Relaxed structures: Pm-3m LaZn(110) on Fd-3m LiZn(111)

4 cells of LaZn(110) on 5 of LiZn(111), with [001] along [1-21]; the film is strained by +1.6% and −0.4% in the plane and −0.3% along its normal. The learned potential PET-MAD placed the film on the substrate, for up to three pairs of terminations. DFT then relaxed up to 6 Å on each side of the interface, with the rest of the substrate held and the rest of the film rigid, and the same atoms of each slab alone.

The interface (20 La, 40 Li and 60 Zn atoms), relaxed in r2SCAN+rVV10:
120
Lattice="0 7.442 0 -10.7416 -3.721 0 0 0 38.4" pbc="T T F"
Li -8.593 0.005 6.538
Li -4.297 0.005 6.538
Li 0 0.005 6.538
Li -6.445 3.726 6.538
Li -2.148 3.726 6.538
Zn -8.595 -2.479 7.734
Zn -6.447 1.242 7.734
Zn -2.15 1.242 7.734
Zn -4.298 4.963 7.734
Zn -0.002 4.963 7.734
Zn -6.446 -1.239 8.203
Zn -8.594 2.482 8.203
Zn -4.297 2.482 8.203
Zn -0.001 2.482 8.203
Zn -2.149 6.203 8.203
Li -10.74 -3.72 9.208
Li -8.592 0.001 9.208
Li -4.295 0.001 9.208
Li -6.443 3.723 9.208
Li -2.147 3.722 9.208
Li -8.591 -2.479 10.218
Li -10.74 1.241 10.218
Li -6.443 1.241 10.218
Li -2.147 1.242 10.218
Li -4.295 4.963 10.218
Zn -6.445 -1.24 10.926
Zn -8.593 2.482 10.926
Zn -4.297 2.481 10.926
Zn 0 2.482 10.926
Zn -2.148 6.203 10.926
Zn -8.593 0 11.831
Zn -4.297 0 11.831
Zn 0 0 11.831
Zn -6.445 3.721 11.831
Zn -2.148 3.721 11.831
Li -8.593 -2.481 12.708
Li -6.445 1.24 12.708
Li -2.148 1.24 12.708
Li -4.297 4.961 12.708
Li 0 4.961 12.708
Li -6.445 -1.24 13.585
Li -8.593 2.481 13.585
Li -4.297 2.481 13.585
Li 0 2.481 13.585
Li -2.148 6.202 13.585
Zn -8.593 0 14.462
Zn -4.297 0 14.462
Zn 0 0 14.462
Zn -6.445 3.721 14.462
Zn -2.148 3.721 14.462
Zn -10.719 1.214 15.206
Zn -8.601 -2.476 15.389
Zn -6.439 1.189 15.396
Zn -2.144 1.255 15.361
Zn -4.288 4.915 15.358
Li -2.1 6.202 16.125
Li -8.621 2.434 16.243
Li -6.407 -1.313 16.322
Li -4.348 2.392 16.358
Li -0.011 2.536 16.412
Li -2.317 3.714 16.969
Li -10.723 -3.653 17.052
Li -4.262 -0.102 17.078
Li -6.462 3.659 17.091
Li -8.499 -0.045 17.204
Zn -0.059 5.007 17.674
Zn -2.14 1.16 18.037
Zn -8.531 -2.602 18.095
Zn -6.33 1.201 18.149
Zn -4.34 4.9 18.157
Zn -2.25 6.168 18.704
Zn -8.421 2.41 18.92
Zn -6.638 -1.255 19.028
Zn -4.01 2.481 19.116
Zn -10.659 -1.988 19.215
Li -1.539 3.542 19.248
Li -9.548 0.219 19.638
Li -6.145 3.66 19.638
Li -0.018 6.698 19.556
Li -4.49 -0.062 19.651
Zn -5.563 -1.79 21.399
La -7.185 0.801 21.508
La -2.2 0.832 21.47
La -8.498 4.482 21.511
La -2.6 4.877 21.548
Zn -10.711 -0.788 21.684
Zn -10.204 1.868 21.668
Zn -4.757 2.735 21.661
Zn -2.597 2.744 23.981
Zn -7.908 -1.169 24.1
La -5.134 0.517 24.101
Zn -7.944 2.409 24.122
La -10.592 -3.195 24.208
La -5.365 4.331 24.218
La -10.529 0.596 24.334
Zn -2.525 6.136 24.352
Zn -10.542 -1.23 26.841
Zn -5.172 -1.231 26.841
La -7.857 0.63 26.841
La -2.486 0.63 26.841
Zn -10.542 2.49 26.841
Zn -5.172 2.49 26.841
La -7.857 4.351 26.841
La -2.486 4.351 26.841
La -10.543 -3.096 29.398
La -10.543 0.625 29.398
La -5.172 0.625 29.398
La -5.172 4.346 29.398
Zn -7.855 -1.23 29.535
Zn -7.855 2.491 29.535
Zn -2.484 2.491 29.535
Zn -2.484 6.212 29.535
Zn -10.545 -1.228 31.952
Zn -5.174 -1.228 31.952
La -7.857 0.635 32.048
La -2.486 0.635 32.048
Zn -10.545 2.493 31.952
Zn -5.174 2.493 31.952
La -7.857 4.356 32.048
La -2.486 4.356 32.048

The strained slab of Pm-3m LaZn(110) alone (20 La and 20 Zn atoms), relaxed in r2SCAN+rVV10:
40
Lattice="0 7.442 0 -10.7416 -3.721 0 0 0 24" pbc="T T F"
La -7.874 0.51 6.817
La -8.011 4.224 6.847
La -2.586 4.225 6.782
Zn -5.266 -1.472 6.911
Zn -10.629 -1.218 6.907
La -2.548 0.514 6.883
Zn -10.621 2.226 6.91
Zn -5.252 2.463 6.914
Zn -7.958 -1.33 9.305
Zn -7.965 2.339 9.299
Zn -2.598 2.446 9.306
Zn -2.604 6.008 9.299
La -10.665 -3.214 9.394
La -5.237 0.502 9.399
La -10.624 0.503 9.48
La -5.318 4.222 9.478
Zn -10.637 -1.358 12.026
Zn -5.266 -1.357 12.026
La -7.952 0.503 12.026
La -2.581 0.503 12.026
Zn -10.637 2.363 12.026
Zn -5.266 2.364 12.026
La -7.952 4.224 12.026
La -2.581 4.224 12.026
La -10.638 -3.223 14.582
La -10.638 0.498 14.582
La -5.267 0.498 14.582
La -5.267 4.219 14.582
Zn -7.95 -1.357 14.719
Zn -7.95 2.364 14.719
Zn -2.579 2.364 14.719
Zn -2.579 6.085 14.719
Zn -10.64 -1.355 17.136
Zn -5.269 -1.355 17.136
Zn -10.64 2.366 17.136
Zn -5.269 2.366 17.136
La -7.952 0.508 17.232
La -2.581 0.508 17.232
La -7.952 4.229 17.232
La -2.581 4.229 17.232
